Relaxed structures from a DFT study of a neutral In atom on Si's site in clean Si(001)-2×1, strained by −1.5% in its plane

They can include metastable forms and reference structures, such as a clean host or a free molecule. Learned potentials proposed many of the starting structures, and made any amorphous part.

A slab (H32InSi223, net moment 1 μB), relaxed in r2SCAN+rVV10 with the first 64 atoms held:
256
Lattice="15.1441 0 0 0 15.1441 0 0 0 32.5" pbc="T T F"
H 1.122 1.893 6
H 2.664 1.893 6
H 4.908 1.893 6
H 6.45 1.893 6
H 8.694 1.893 6
H 10.236 1.893 6
H 12.48 1.893 6
H 14.022 1.893 6
H 1.122 5.679 6
H 2.664 5.679 6
H 4.908 5.679 6
H 6.45 5.679 6
H 8.694 5.679 6
H 10.236 5.679 6
H 12.48 5.679 6
H 14.022 5.679 6
H 1.122 9.465 6
H 2.664 9.465 6
H 4.908 9.465 6
H 6.45 9.465 6
H 8.694 9.465 6
H 10.236 9.465 6
H 12.48 9.465 6
H 14.022 9.465 6
H 1.122 13.251 6
H 2.664 13.251 6
H 4.908 13.251 6
H 6.45 13.251 6
H 8.694 13.251 6
H 10.236 13.251 6
H 12.48 13.251 6
H 14.022 13.251 6
Si 0 1.893 6.98
Si 3.786 1.893 6.98
Si 7.572 1.893 6.98
Si 11.358 1.893 6.98
Si 0 5.679 6.98
Si 3.786 5.679 6.98
Si 7.572 5.679 6.98
Si 11.358 5.679 6.98
Si 0 9.465 6.98
Si 3.786 9.465 6.98
Si 7.572 9.465 6.98
Si 11.358 9.465 6.98
Si 0 13.251 6.98
Si 3.786 13.251 6.98
Si 7.572 13.251 6.98
Si 11.358 13.251 6.98
Si 0 0 8.354
Si 3.786 0 8.354
Si 7.572 0 8.354
Si 11.358 0 8.354
Si 0 3.786 8.354
Si 3.786 3.786 8.354
Si 7.572 3.786 8.354
Si 11.358 3.786 8.354
Si 0 7.572 8.354
Si 3.786 7.572 8.354
Si 7.572 7.572 8.354
Si 11.358 7.572 8.354
Si 0 11.358 8.354
Si 3.786 11.358 8.354
Si 7.572 11.358 8.354
Si 11.358 11.358 8.354
Si 1.893 0.004 9.72
Si 5.68 0 9.731
Si 9.465 0.001 9.723
Si 13.25 0 9.731
Si 1.893 3.785 9.722
Si 5.679 3.785 9.73
Si 9.465 3.786 9.723
Si 13.25 3.785 9.73
Si 1.893 7.572 9.72
Si 5.68 7.571 9.729
Si 9.465 7.572 9.722
Si 13.251 7.572 9.729
Si 1.893 11.359 9.723
Si 5.679 11.358 9.731
Si 9.465 11.358 9.723
Si 13.251 11.358 9.731
Si 1.894 1.894 11.094
Si 5.682 1.893 11.109
Si 9.465 1.894 11.095
Si 13.248 1.892 11.108
Si 1.893 5.679 11.088
Si 5.681 5.679 11.106
Si 9.465 5.679 11.092
Si 13.249 5.679 11.105
Si 1.893 9.463 11.091
Si 5.68 9.464 11.107
Si 9.465 9.464 11.093
Si 13.25 9.464 11.106
Si 1.894 13.257 11.087
Si 5.681 13.251 11.108
Si 9.465 13.252 11.093
Si 13.25 13.251 11.108
Si 0.006 1.892 12.473
Si 3.78 1.892 12.474
Si 7.582 1.895 12.479
Si 11.348 1.896 12.479
Si 0.008 5.678 12.467
Si 3.777 5.679 12.467
Si 7.581 5.679 12.474
Si 11.348 5.68 12.474
Si 0.008 9.461 12.472
Si 3.778 9.461 12.471
Si 7.581 9.462 12.475
Si 11.349 9.463 12.475
Si 0.012 13.256 12.468
Si 3.776 13.255 12.47
Si 7.582 13.251 12.477
Si 11.347 13.251 12.477
Si 0.008 0 13.85
Si 0.013 3.787 13.841
Si 3.778 3.789 13.843
Si 0.009 7.566 13.845
Si 3.771 7.567 13.847
Si 0.024 11.361 13.835
Si 3.77 11.359 13.836
Si 7.592 11.355 13.849
Si 11.347 11.356 13.849
Si 3.771 0 13.852
Si 7.582 0 13.852
Si 11.339 0.001 13.852
Si 7.593 3.791 13.853
Si 11.344 3.792 13.854
Si 7.582 7.569 13.852
Si 11.34 7.57 13.851
Si 5.677 0.006 15.203
Si 13.245 0.006 15.2
Si 1.896 3.778 15.235
Si 5.683 3.798 15.193
Si 13.255 3.797 15.194
Si 1.889 7.559 15.245
Si 5.674 7.565 15.198
Si 13.248 7.567 15.194
Si 1.897 11.346 15.244
Si 5.674 11.361 15.178
Si 13.266 11.368 15.178
Si 9.46 0.004 15.256
Si 9.469 3.802 15.264
Si 9.461 7.569 15.256
Si 9.47 11.348 15.257
Si 1.889 15.137 15.251
Si 5.668 9.472 16.539
Si 13.27 9.476 16.532
Si 1.89 1.892 16.627
Si 5.677 1.91 16.558
Si 9.462 1.903 16.638
Si 13.248 1.907 16.556
Si 1.892 5.661 16.625
Si 5.69 5.678 16.576
Si 13.241 5.682 16.572
Si 1.894 9.45 16.63
Si 9.467 9.454 16.649
Si 1.89 13.236 16.63
Si 5.674 13.244 16.551
Si 9.465 13.246 16.634
Si 13.251 13.251 16.555
Si 9.465 5.694 16.666
Si 11.431 9.469 17.946
Si 3.819 1.891 17.965
Si 7.529 1.93 17.972
Si 11.396 1.923 17.971
Si 15.105 1.892 17.964
Si 3.819 5.651 17.966
Si 7.536 5.704 18.012
Si 11.396 5.709 18.008
Si 15.11 5.66 17.966
Si 3.825 9.436 17.966
Si 15.109 9.443 17.967
Si 7.509 9.458 17.956
Si 3.822 13.231 17.965
Si 7.528 13.244 17.963
Si 15.104 13.234 17.969
Si 11.397 13.256 17.97
Si 7.504 0.013 19.302
Si 11.437 0.019 19.325
Si 0 7.545 19.342
Si 3.845 7.536 19.34
Si 11.56 7.627 19.348
Si 3.816 11.329 19.333
Si 7.477 11.34 19.335
Si 11.417 11.347 19.33
Si 15.063 11.333 19.34
Si 3.847 15.134 19.323
Si 15.105 15.138 19.327
Si 3.825 3.77 19.359
Si 7.506 3.808 19.387
Si 11.384 3.806 19.373
Si 15.06 3.776 19.352
Si 7.449 7.615 19.368
Si 9.459 0.078 20.531
Si 1.864 3.773 20.609
Si 1.928 7.552 20.606
Si 1.867 11.34 20.599
Si 9.444 11.424 20.553
Si 1.908 15.137 20.592
Si 9.449 3.824 20.666
Si 13.28 -0.001 20.808
Si 13.221 3.769 20.843
Si 5.648 7.504 20.834
Si 13.353 7.528 20.836
In 9.523 7.652 20.826
Si 5.644 11.317 20.822
Si 13.227 11.326 20.833
Si 5.685 15.14 20.796
Si 5.653 3.765 20.856
Si 9.482 13.345 21.835
Si 9.449 1.892 21.943
Si 1.884 13.24 21.937
Si 1.884 1.877 21.957
Si 1.898 5.664 21.963
Si 1.895 9.448 21.951
Si 5.677 1.853 22.249
Si 13.238 1.872 22.246
Si 9.461 5.544 22.238
Si 5.619 9.402 22.218
Si 13.291 9.413 22.239
Si 5.621 13.234 22.182
Si 13.268 13.243 22.203
Si 5.706 5.633 22.305
Si 13.247 5.643 22.28
Si 9.496 9.991 22.376
Si 7.655 13.165 23.337
Si 11.237 13.339 23.376
Si 3.679 1.753 23.508
Si 11.225 1.755 23.475
Si 7.671 1.937 23.517
Si 0.089 1.987 23.511
Si 0.109 5.54 23.52
Si 3.685 5.76 23.519
Si 7.562 9.178 23.538
Si 3.665 9.315 23.529
Si 0.121 9.554 23.516
Si 0.099 13.125 23.494
Si 3.665 13.348 23.497
Si 11.378 9.133 23.607
Si 7.636 5.401 23.686
Si 11.334 5.698 23.698
Si 10.675 11.23 24.238
Si 2.792 11.336 24.244
Si 0.987 15.128 24.244
Si 8.61 15.083 24.208
Si 10.354 3.735 24.344
Si 2.791 3.756 24.26
Si 0.997 7.542 24.266
Si 8.371 11.182 24.342
Si 8.443 7.362 24.646
Si 0.581 3.758 25.014
Si 3.205 7.535 25.026
Si 0.582 11.349 24.999
Si 3.198 15.12 25.01
Si 10.809 15.067 24.965
Si 10.781 7.472 25.146
Si 8.109 3.599 25.164

A slab (H32InSi223, net moment 1 μB), relaxed in r2SCAN+rVV10 with the first 64 atoms held:
256
Lattice="15.1441 0 0 0 15.1441 0 0 0 32.5" pbc="T T F"
H 1.122 1.893 6
H 2.664 1.893 6
H 4.908 1.893 6
H 6.45 1.893 6
H 8.694 1.893 6
H 10.236 1.893 6
H 12.48 1.893 6
H 14.022 1.893 6
H 1.122 5.679 6
H 2.664 5.679 6
H 4.908 5.679 6
H 6.45 5.679 6
H 8.694 5.679 6
H 10.236 5.679 6
H 12.48 5.679 6
H 14.022 5.679 6
H 1.122 9.465 6
H 2.664 9.465 6
H 4.908 9.465 6
H 6.45 9.465 6
H 8.694 9.465 6
H 10.236 9.465 6
H 12.48 9.465 6
H 14.022 9.465 6
H 1.122 13.251 6
H 2.664 13.251 6
H 4.908 13.251 6
H 6.45 13.251 6
H 8.694 13.251 6
H 10.236 13.251 6
H 12.48 13.251 6
H 14.022 13.251 6
Si 0 1.893 6.98
Si 3.786 1.893 6.98
Si 7.572 1.893 6.98
Si 11.358 1.893 6.98
Si 0 5.679 6.98
Si 3.786 5.679 6.98
Si 7.572 5.679 6.98
Si 11.358 5.679 6.98
Si 0 9.465 6.98
Si 3.786 9.465 6.98
Si 7.572 9.465 6.98
Si 11.358 9.465 6.98
Si 0 13.251 6.98
Si 3.786 13.251 6.98
Si 7.572 13.251 6.98
Si 11.358 13.251 6.98
Si 0 0 8.354
Si 3.786 0 8.354
Si 7.572 0 8.354
Si 11.358 0 8.354
Si 0 3.786 8.354
Si 3.786 3.786 8.354
Si 7.572 3.786 8.354
Si 11.358 3.786 8.354
Si 0 7.572 8.354
Si 3.786 7.572 8.354
Si 7.572 7.572 8.354
Si 11.358 7.572 8.354
Si 0 11.358 8.354
Si 3.786 11.358 8.354
Si 7.572 11.358 8.354
Si 11.358 11.358 8.354
Si 5.68 0 9.731
Si 9.465 -0.001 9.723
Si 13.25 0 9.731
Si 1.893 3.786 9.723
Si 5.68 3.786 9.731
Si 9.465 3.786 9.723
Si 13.251 3.786 9.731
Si 1.893 7.572 9.72
Si 5.679 7.573 9.729
Si 9.465 7.572 9.722
Si 13.25 7.573 9.729
Si 1.893 11.359 9.721
Si 5.68 11.359 9.73
Si 9.465 11.358 9.723
Si 13.251 11.359 9.73
Si 1.893 15.14 9.72
Si 1.892 1.887 11.087
Si 5.681 1.893 11.108
Si 9.465 1.892 11.093
Si 13.249 1.893 11.108
Si 1.893 5.681 11.091
Si 5.68 5.681 11.106
Si 9.465 5.68 11.093
Si 13.25 5.681 11.107
Si 1.893 9.465 11.088
Si 5.681 9.466 11.105
Si 9.465 9.465 11.092
Si 13.249 9.466 11.106
Si 1.893 13.25 11.094
Si 5.682 13.252 11.108
Si 9.465 13.251 11.095
Si 13.248 13.252 11.109
Si 0.01 1.889 12.47
Si 3.774 1.888 12.468
Si 7.583 1.893 12.477
Si 11.348 1.893 12.477
Si 0.008 5.683 12.471
Si 3.778 5.683 12.472
Si 7.581 5.681 12.475
Si 11.349 5.683 12.475
Si 0.009 9.465 12.467
Si 3.778 9.466 12.467
Si 7.582 9.464 12.473
Si 11.349 9.465 12.474
Si 7.583 13.248 12.479
Si 11.348 13.249 12.479
Si 0.006 13.252 12.474
Si 3.78 13.252 12.473
Si 0.016 3.785 13.835
Si 3.762 3.783 13.834
Si 7.583 3.788 13.849
Si 11.338 3.789 13.849
Si 0.015 7.578 13.847
Si 3.776 7.579 13.845
Si 0.008 11.355 13.842
Si 3.773 11.357 13.841
Si 0.015 0 13.852
Si 3.778 0 13.85
Si 7.591 -0.001 13.852
Si 11.348 0 13.852
Si 7.59 7.574 13.851
Si 11.348 7.575 13.852
Si 7.586 11.352 13.853
Si 11.337 11.353 13.853
Si 1.889 3.798 15.244
Si 5.663 3.776 15.178
Si 13.256 3.783 15.178
Si 1.897 7.585 15.245
Si 5.682 7.577 15.195
Si 13.256 7.579 15.198
Si 5.675 11.347 15.194
Si 13.247 11.347 15.193
Si 1.891 11.366 15.235
Si 5.686 15.138 15.2
Si 13.253 15.138 15.203
Si 1.898 0.007 15.251
Si 9.46 3.796 15.257
Si 9.469 7.575 15.256
Si 9.461 11.342 15.264
Si 9.47 15.14 15.256
Si 5.659 5.668 16.531
Si 13.262 5.672 16.538
Si 1.896 1.908 16.63
Si 5.679 1.893 16.555
Si 9.465 1.898 16.634
Si 13.255 1.9 16.551
Si 1.892 5.694 16.63
Si 9.462 5.69 16.648
Si 1.894 9.484 16.626
Si 5.689 9.463 16.573
Si 13.24 9.466 16.576
Si 5.682 13.237 16.557
Si 9.468 13.241 16.638
Si 13.253 13.234 16.558
Si 1.896 13.252 16.627
Si 9.465 9.451 16.666
Si 7.498 5.675 17.945
Si 3.826 1.91 17.969
Si 7.533 1.888 17.97
Si 11.401 1.9 17.963
Si 15.108 1.912 17.965
Si 3.821 5.701 17.967
Si 11.421 5.685 17.954
Si 15.105 5.708 17.965
Si 7.535 9.436 18.009
Si 11.394 9.441 18.012
Si 3.82 9.484 17.967
Si 15.111 9.493 17.967
Si 7.535 13.221 17.971
Si 11.401 13.214 17.972
Si 3.825 13.252 17.964
Si 15.111 13.252 17.965
Si 3.825 0.006 19.327
Si 15.083 0.01 19.323
Si 3.867 3.812 19.34
Si 7.513 3.797 19.329
Si 11.454 3.805 19.334
Si 15.114 3.815 19.333
Si 7.37 7.516 19.347
Si 3.786 7.599 19.342
Si 15.085 7.608 19.34
Si 7.493 15.125 19.325
Si 11.425 15.131 19.303
Si 11.482 7.529 19.366
Si 7.547 11.338 19.374
Si 11.424 11.336 19.388
Si 3.87 11.369 19.352
Si 15.105 11.373 19.36
Si 9.47 15.065 20.532
Si 1.878 0.007 20.592
Si 9.486 3.722 20.552
Si 1.919 3.804 20.599
Si 1.859 7.592 20.605
Si 1.922 11.371 20.609
Si 9.482 11.322 20.669
Si 5.65 0.002 20.809
Si 13.245 0.004 20.796
Si 5.703 3.819 20.834
Si 13.286 3.827 20.821
In 9.409 7.491 20.822
Si 5.577 7.616 20.836
Si 13.282 7.64 20.833
Si 5.709 11.375 20.843
Si 13.277 11.379 20.857
Si 9.448 1.801 21.832
Si 1.902 1.904 21.938
Si 9.481 13.254 21.947
Si 1.891 5.695 21.95
Si 1.888 9.48 21.963
Si 1.901 13.267 21.957
Si 5.661 1.902 22.203
Si 13.31 1.909 22.181
Si 5.639 5.732 22.239
Si 13.31 5.742 22.217
Si 9.467 9.597 22.235
Si 5.692 13.274 22.247
Si 13.252 13.29 22.25
Si 5.683 9.501 22.28
Si 13.223 9.511 22.305
Si 9.433 5.157 22.374
Si 11.276 1.975 23.334
Si 7.693 1.806 23.375
Si 0.121 1.796 23.498
Si 3.687 2.02 23.495
Si 3.664 5.592 23.516
Si 0.121 5.829 23.528
Si 11.368 5.964 23.538
Si 0.1 9.385 23.519
Si 3.677 9.605 23.52
Si 3.696 13.159 23.511
Si 11.259 13.207 23.521
Si 0.107 13.392 23.508
Si 7.704 13.394 23.479
Si 7.551 6.013 23.609
Si 7.597 9.449 23.696
Si 11.291 9.739 23.685
Si 2.799 0.017 24.245
Si 10.32 0.059 24.212
Si 0.994 3.809 24.244
Si 8.255 3.916 24.237
Si 10.557 3.96 24.334
Si 2.79 7.603 24.268
Si 0.994 11.388 24.261
Si 8.574 11.413 24.346
Si 10.482 7.779 24.646
Si 0.588 0.024 25.011
Si 8.12 0.082 24.967
Si 3.203 3.797 25
Si 0.58 7.61 25.025
Si 3.205 11.387 25.014
Si 8.142 7.675 25.15
Si 10.819 11.542 25.161

A slab (H32InSi223, net moment 1 μB), relaxed in r2SCAN+rVV10 with the first 64 atoms held:
256
Lattice="15.1441 0 0 0 15.1441 0 0 0 32.5" pbc="T T F"
H 1.122 1.893 6
H 2.664 1.893 6
H 4.908 1.893 6
H 6.45 1.893 6
H 8.694 1.893 6
H 10.236 1.893 6
H 12.48 1.893 6
H 14.022 1.893 6
H 1.122 5.679 6
H 2.664 5.679 6
H 4.908 5.679 6
H 6.45 5.679 6
H 8.694 5.679 6
H 10.236 5.679 6
H 12.48 5.679 6
H 14.022 5.679 6
H 1.122 9.465 6
H 2.664 9.465 6
H 4.908 9.465 6
H 6.45 9.465 6
H 8.694 9.465 6
H 10.236 9.465 6
H 12.48 9.465 6
H 14.022 9.465 6
H 1.122 13.251 6
H 2.664 13.251 6
H 4.908 13.251 6
H 6.45 13.251 6
H 8.694 13.251 6
H 10.236 13.251 6
H 12.48 13.251 6
H 14.022 13.251 6
Si 0 1.893 6.98
Si 3.786 1.893 6.98
Si 7.572 1.893 6.98
Si 11.358 1.893 6.98
Si 0 5.679 6.98
Si 3.786 5.679 6.98
Si 7.572 5.679 6.98
Si 11.358 5.679 6.98
Si 0 9.465 6.98
Si 3.786 9.465 6.98
Si 7.572 9.465 6.98
Si 11.358 9.465 6.98
Si 0 13.251 6.98
Si 3.786 13.251 6.98
Si 7.572 13.251 6.98
Si 11.358 13.251 6.98
Si 0 0 8.354
Si 3.786 0 8.354
Si 7.572 0 8.354
Si 11.358 0 8.354
Si 0 3.786 8.354
Si 3.786 3.786 8.354
Si 7.572 3.786 8.354
Si 11.358 3.786 8.354
Si 0 7.572 8.354
Si 3.786 7.572 8.354
Si 7.572 7.572 8.354
Si 11.358 7.572 8.354
Si 0 11.358 8.354
Si 3.786 11.358 8.354
Si 7.572 11.358 8.354
Si 11.358 11.358 8.354
Si 5.679 -0.001 9.731
Si 1.893 3.785 9.723
Si 5.679 3.785 9.731
Si 9.465 3.784 9.723
Si 13.253 3.784 9.73
Si 1.892 7.573 9.723
Si 5.678 7.573 9.731
Si 9.465 7.572 9.724
Si 13.252 7.572 9.73
Si 1.89 11.366 9.719
Si 5.68 11.36 9.731
Si 9.464 11.359 9.724
Si 13.253 11.362 9.728
Si 1.892 15.141 9.721
Si 9.464 15.142 9.723
Si 13.254 15.136 9.726
Si 1.89 1.889 11.089
Si 5.68 1.892 11.108
Si 9.466 1.89 11.094
Si 13.263 1.882 11.096
Si 1.892 5.679 11.093
Si 5.678 5.679 11.107
Si 9.466 5.678 11.093
Si 13.254 5.677 11.106
Si 1.881 9.474 11.082
Si 5.677 9.468 11.106
Si 9.463 9.466 11.094
Si 13.257 9.47 11.099
Si 13.248 13.249 11.113
Si 1.892 13.253 11.098
Si 5.678 13.252 11.112
Si 9.462 13.251 11.098
Si 0.011 1.888 12.477
Si 3.773 1.887 12.467
Si 7.581 1.894 12.478
Si 11.366 1.873 12.455
Si 0.009 5.676 12.479
Si 3.777 5.681 12.475
Si 7.579 5.678 12.473
Si 11.354 5.675 12.472
Si 0.006 9.464 12.478
Si 3.762 9.485 12.456
Si 7.577 9.464 12.477
Si 11.359 9.475 12.46
Si 0.006 13.249 12.479
Si 11.346 13.248 12.483
Si 3.777 13.257 12.481
Si 7.577 13.251 12.482
Si 3.764 3.778 13.838
Si 11.365 3.759 13.818
Si 3.75 7.598 13.819
Si 7.586 7.569 13.85
Si 11.36 7.586 13.825
Si 3.777 0.006 13.859
Si 7.586 0.003 13.859
Si 0.017 3.781 13.853
Si 7.587 3.788 13.853
Si 0.014 7.57 13.854
Si 0.003 11.355 13.855
Si 3.762 11.363 13.853
Si 7.574 11.356 13.856
Si 11.333 11.353 13.856
Si 0.017 15.141 13.855
Si 11.346 15.142 13.857
Si 5.684 0.014 15.213
Si 5.667 3.785 15.188
Si 9.499 3.759 15.213
Si 13.252 3.777 15.198
Si 5.649 7.601 15.159
Si 9.491 7.575 15.221
Si 13.252 7.563 15.2
Si 5.666 11.364 15.206
Si 13.239 11.352 15.204
Si 13.255 15.138 15.204
Si 1.897 0 15.259
Si 9.465 0 15.262
Si 1.895 3.786 15.259
Si 1.896 7.57 15.257
Si 9.45 11.346 15.261
Si 1.882 11.358 15.258
Si 5.551 5.713 16.473
Si 9.583 5.662 16.536
Si 1.894 1.893 16.646
Si 5.682 1.91 16.583
Si 9.46 1.898 16.649
Si 13.252 1.887 16.567
Si 13.273 5.668 16.568
Si 9.45 9.445 16.644
Si 1.883 9.463 16.643
Si 5.659 9.467 16.566
Si 13.241 9.455 16.565
Si 9.456 13.245 16.645
Si 13.245 13.245 16.571
Si 1.888 13.25 16.646
Si 5.672 13.259 16.573
Si 1.883 5.677 16.65
Si 3.823 1.895 17.989
Si 7.534 1.879 18.003
Si 11.395 1.882 17.978
Si 15.106 1.891 17.982
Si 3.806 5.677 17.988
In 7.553 5.656 18.007
Si 11.423 5.659 17.965
Si 15.11 5.674 17.988
Si 3.811 9.464 17.986
Si 7.512 9.472 17.982
Si 11.382 9.452 17.975
Si 15.095 9.459 17.979
Si 3.818 13.249 17.988
Si 7.526 13.25 17.988
Si 11.387 13.24 17.982
Si 15.1 13.25 17.984
Si 11.365 7.554 19.343
Si 3.814 0 19.362
Si 15.056 0.001 19.36
Si 3.882 3.783 19.369
Si 11.437 3.772 19.356
Si 15.114 3.78 19.363
Si 3.805 7.572 19.364
Si 15.047 7.569 19.36
Si 11.425 11.342 19.352
Si 3.854 11.355 19.364
Si 7.515 11.361 19.358
Si 15.098 11.351 19.353
Si 7.479 15.132 19.371
Si 11.382 15.135 19.354
Si 7.55 3.65 19.522
Si 7.425 7.712 19.496
Si 1.859 0 20.62
Si 1.928 3.781 20.623
Si 9.424 7.545 20.632
Si 1.85 7.574 20.623
Si 9.474 11.318 20.606
Si 1.905 11.353 20.619
Si 9.432 15.123 20.622
Si 9.535 3.71 20.685
Si 13.278 3.777 20.843
Si 13.194 7.562 20.835
Si 13.266 11.348 20.835
Si 13.209 15.141 20.839
Si 5.686 3.746 20.91
Si 5.587 7.599 20.916
Si 5.69 11.349 20.858
Si 5.635 15.141 20.86
Si 9.442 13.214 21.946
Si 9.499 1.825 22.046
Si 1.896 1.888 21.981
Si 9.454 5.645 21.98
Si 1.885 5.677 21.97
Si 9.456 9.447 21.994
Si 1.879 9.466 21.981
Si 1.874 13.248 21.966
Si 13.233 13.244 22.241
Si 5.648 1.865 22.322
Si 13.246 1.885 22.264
Si 5.664 5.67 22.29
Si 13.238 5.672 22.252
Si 5.628 9.485 22.32
Si 13.235 9.456 22.251
Si 5.656 13.245 22.272
Si 0.094 1.767 23.524
Si 3.663 5.573 23.543
Si 11.25 5.572 23.528
Si 0.088 5.78 23.515
Si 7.669 5.764 23.541
Si 0.078 9.339 23.524
Si 7.651 9.328 23.541
Si 11.257 9.577 23.537
Si 3.651 13.14 23.534
Si 11.232 13.152 23.486
Si 7.665 13.345 23.514
Si 0.075 13.352 23.508
Si 7.665 1.746 23.559
Si 3.659 1.988 23.577
Si 11.299 1.997 23.605
Si 3.639 9.601 23.575
Si 10.377 0.01 24.296
Si 0.965 3.775 24.275
Si 8.561 3.756 24.284
Si 2.764 7.578 24.287
Si 10.363 7.574 24.279
Si 8.55 11.338 24.257
Si 0.949 11.35 24.272
Si 2.745 15.135 24.293
Si 3.169 3.793 25.04
Si 10.773 3.803 25.042
Si 0.548 7.558 25.02
Si 8.152 7.55 25.035
Si 10.764 11.378 24.992
Si 0.531 15.123 25.024
Si 8.153 15.103 25.048
Si 3.147 11.381 25.057
